Relaxed structures from a DFT study of HfI4 adsorbed on amorphous Si3N4 with 4.3 NH2 and 4.3 NH per nm²

They can include metastable forms and reference structures, such as a clean host or a free molecule. Learned potentials proposed many of the starting structures, and made any amorphous part.

A slab (H28HfI4N46Si31), relaxed in r2SCAN+rVV10 with the first 39 atoms held:
110
Lattice="10.7284 0 0 0.5929 10.8538 0 0 0 30" pbc="T T F"
H 2.188 4.547 5
H 5.754 2.33 5.18
H 10.494 4.261 5.169
H 3.997 7.335 5.398
H 6.981 8.052 5.417
H 3.483 2.948 5.589
H 6.258 10.457 5.727
H 5.228 4.859 5.786
Si 1.007 4.577 5.898
H 1.956 8.568 6.009
H 10.335 1.802 6.179
N 3.734 6.919 6.282
Si 5.192 1.868 6.478
N 3.711 2.662 6.536
N 8.811 6.255 6.483
H 2.967 10.382 6.474
N 5.474 0.144 6.553
H 8.732 0.884 6.606
H 11.187 8.916 6.608
N 0.959 6.191 6.706
Si 7.428 7.49 6.714
N 8.138 0.096 6.828
Si 4.791 5.75 6.882
Si 2.231 7.385 6.867
N 10.335 8.554 7.019
N 1.193 3.546 7.276
Si 10.277 6.88 7.401
N 3.258 10.443 7.433
Si 10.619 2.415 7.501
N 6.178 6.616 7.522
Si 6.697 0.455 7.707
N 6.376 2.136 7.84
Si 2.889 3.427 7.774
Si 9.291 9.658 7.783
Si 8.696 4.95 7.914
N 7.897 8.588 7.904
N 9.094 3.269 7.985
N 3.942 4.813 8.137
N 2.371 7.853 8.543
Si 2.196 0.771 8.606
N 0.495 1.14 8.56
Si 3.475 9.241 8.604
Si 7.497 3.039 8.843
N 9.803 5.985 8.792
N 7.273 4.754 8.883
N 3.068 2.205 8.99
N 4.991 8.702 9.031
Si 6.646 8.956 9.038
Si 6.419 6.209 9.227
N 9.637 10.522 9.305
N 7.115 10.556 9.351
Si 3.947 5.054 9.835
N 3.178 10.487 9.812
Si 10.474 0.295 9.907
Si 2.006 7.054 10.117
N 5.009 6.27 10.242
N 6.94 7.649 10.174
N 2.332 5.336 10.302
Si 10.065 5.783 10.45
N 7.821 2.512 10.47
Si 8.43 10.322 10.521
Si 3.686 2.333 10.619
N 4.641 3.711 10.57
Si 4.816 7.972 10.638
N 10.553 4.146 10.807
N 0.435 7.071 10.812
N 0.89 9.741 10.752
N 3.091 8.047 11.036
Si 2.52 9.66 11.124
N 10.481 1.396 11.273
Si 9.45 2.834 11.287
N 8.991 8.848 11.312
N 4.778 1.234 11.369
Si 1.472 4.25 11.398
H 5.114 3.918 11.452
N 8.709 6.024 11.463
Si 6.52 1.807 11.585
N 2.245 2.674 11.579
Si 7.946 7.533 11.577
Si 10.67 8.569 11.552
N 5.287 9.2 11.831
N 7.41 0.382 11.887
Si 1.264 1.423 12.188
H 8.625 5.374 12.236
Si 4.767 10.758 12.3
N 2.89 10.772 12.434
H 5.865 8.773 12.573
H 7.644 0.017 12.807
N 6.303 3 12.789
N 9.143 3.261 12.938
N 1.396 4.798 13.032
H 7.106 3.547 13.067
N 7.2 7.649 13.119
H 1.182 5.781 13.164
N 0.533 8.645 13.157
H 9.918 3.77 13.358
H 8.772 2.569 13.581
H 5.709 2.767 13.573
H 2.218 4.608 13.592
H 6.727 6.876 13.564
H 11.102 7.796 13.698
H 7.647 8.246 13.806
N 0.871 1.447 13.9
H 10.735 1.871 14.216
Hf 1.523 10.005 14.342
H 1.625 1.799 14.491
I 4.872 0.266 14.635
I 3.231 7.778 14.855
I 9.513 10.609 15.153
I 2.133 10.784 16.974
